Relaxed structures: Ge/Si0.5625Ge0.4375 on Si0.3125Ge0.6875(001)

Each layer is strained to the substrate's lattice, and an alloy is one quasirandom cell.

Bulk Si0.5625Ge0.4375, strained in its (001) plane (14 Ge and 18 Si atoms), relaxed in r2SCAN+rVV10:
32
Lattice="7.8941 0 0 0 7.8941 0 0 0 10.9458" pbc="T T T"
Si 7.887 0.02 0.709
Ge 0.022 3.925 0.683
Ge 3.925 3.957 0.713
Si 3.953 7.887 0.735
Si 1.966 7.877 2.031
Si 5.927 0.002 2.059
Ge 5.93 3.944 2.115
Si 1.965 3.964 2.083
Si 5.921 1.928 3.449
Ge 1.973 1.958 3.42
Si 1.944 5.935 3.392
Si 5.949 5.964 3.421
Si 3.964 1.935 4.785
Si 7.878 1.937 4.783
Si 0.003 5.959 4.756
Ge 3.943 5.957 4.756
Ge 3.955 3.923 6.132
Ge 7.885 3.955 6.102
Si 0.022 7.889 6.13
Si 3.927 0.02 6.156
Ge 5.929 0.003 7.508
Ge 1.965 3.966 7.535
Si 1.967 7.878 7.481
Ge 5.93 3.943 7.565
Ge 1.944 1.929 8.894
Si 5.949 1.956 8.922
Si 5.921 5.937 8.892
Si 1.973 5.965 8.865
Ge 0.003 5.959 10.249
Ge 3.944 5.96 10.249
Ge 3.966 1.937 10.282
Si 7.876 1.936 10.28

A superlattice of the two layers (67 Ge and 29 Si atoms), relaxed in r2SCAN:
96
Lattice="7.8941 0 0 0 7.8941 0 0 0 33.5269" pbc="T T T"
Ge 3.945 0.023 0.71
Ge 3.951 3.927 0.689
Ge 7.889 3.952 0.668
Ge 0.002 7.892 0.688
Ge 1.968 0.006 2.13
Ge 1.968 3.943 2.11
Ge 5.925 3.951 2.119
Ge 5.925 7.892 2.127
Ge 5.926 1.976 3.549
Ge 1.973 5.917 3.543
Ge 1.967 1.979 3.553
Ge 5.921 5.92 3.552
Ge 3.947 1.976 4.974
Ge 7.893 1.976 4.985
Ge 0.002 5.919 4.978
Ge 3.944 5.919 4.977
Ge 0 -0.001 6.409
Ge 3.946 0.001 6.405
Ge 0 3.949 6.411
Ge 3.946 3.947 6.407
Ge 1.974 0 7.839
Ge 5.919 0 7.838
Ge 1.974 3.948 7.837
Ge 5.919 3.948 7.836
Ge 1.973 1.976 9.267
Ge 5.92 1.976 9.266
Ge 1.974 5.919 9.268
Ge 5.92 5.919 9.267
Ge -0.001 1.977 10.696
Ge 3.947 1.977 10.696
Ge 3.947 5.917 10.697
Ge 7.893 5.917 10.697
Ge 3.949 0 12.117
Ge 7.892 0.001 12.119
Ge 0 3.946 12.134
Ge 3.946 3.947 12.133
Ge 5.919 0.002 13.548
Ge 1.975 7.893 13.54
Ge 1.974 3.948 13.568
Ge 5.919 3.945 13.565
Ge 1.977 1.959 14.98
Ge 5.917 1.965 14.99
Ge 1.974 5.934 14.984
Ge 5.92 5.928 14.981
Ge 0.005 1.942 16.409
Ge 3.942 1.944 16.423
Ge 7.891 5.949 16.413
Ge 3.95 5.95 16.413
Si 7.891 0 17.814
Ge 0.022 3.943 17.809
Ge 3.926 3.951 17.819
Si 3.95 7.889 17.823
Si 1.97 7.871 19.134
Si 5.925 0.003 19.155
Ge 5.926 3.939 19.229
Si 1.969 3.967 19.196
Ge 1.974 1.954 20.525
Si 1.95 5.936 20.504
Si 5.945 5.966 20.524
Si 5.922 1.922 20.557
Si 3.964 1.931 21.892
Si 7.878 1.933 21.89
Si 0.001 5.96 21.859
Ge 3.946 5.959 21.868
Ge 3.958 3.921 23.241
Ge 7.885 3.954 23.208
Si 0.022 7.886 23.237
Si 3.928 0.02 23.267
Ge 5.93 0.003 24.618
Ge 1.965 3.966 24.644
Si 1.967 7.876 24.588
Ge 5.931 3.942 24.678
Ge 1.943 1.925 26.004
Si 5.951 1.954 26.034
Si 5.922 5.938 26.005
Si 1.973 5.967 25.975
Ge 3.966 1.934 27.394
Si 7.877 1.932 27.392
Ge 0.004 5.963 27.361
Ge 3.943 5.965 27.362
Ge 0.024 3.925 28.733
Si 7.887 0.021 28.774
Ge 3.923 3.958 28.766
Si 3.954 7.887 28.802
Si 5.929 0.002 30.13
Si 1.963 3.965 30.135
Si 1.965 7.879 30.099
Ge 5.931 3.947 30.16
Si 5.921 1.942 31.505
Ge 1.973 1.966 31.485
Si 1.94 5.93 31.452
Si 5.952 5.953 31.484
Si 3.969 1.965 32.842
Si 7.872 1.965 32.842
Si 0.005 5.932 32.821
Ge 3.94 5.932 32.809
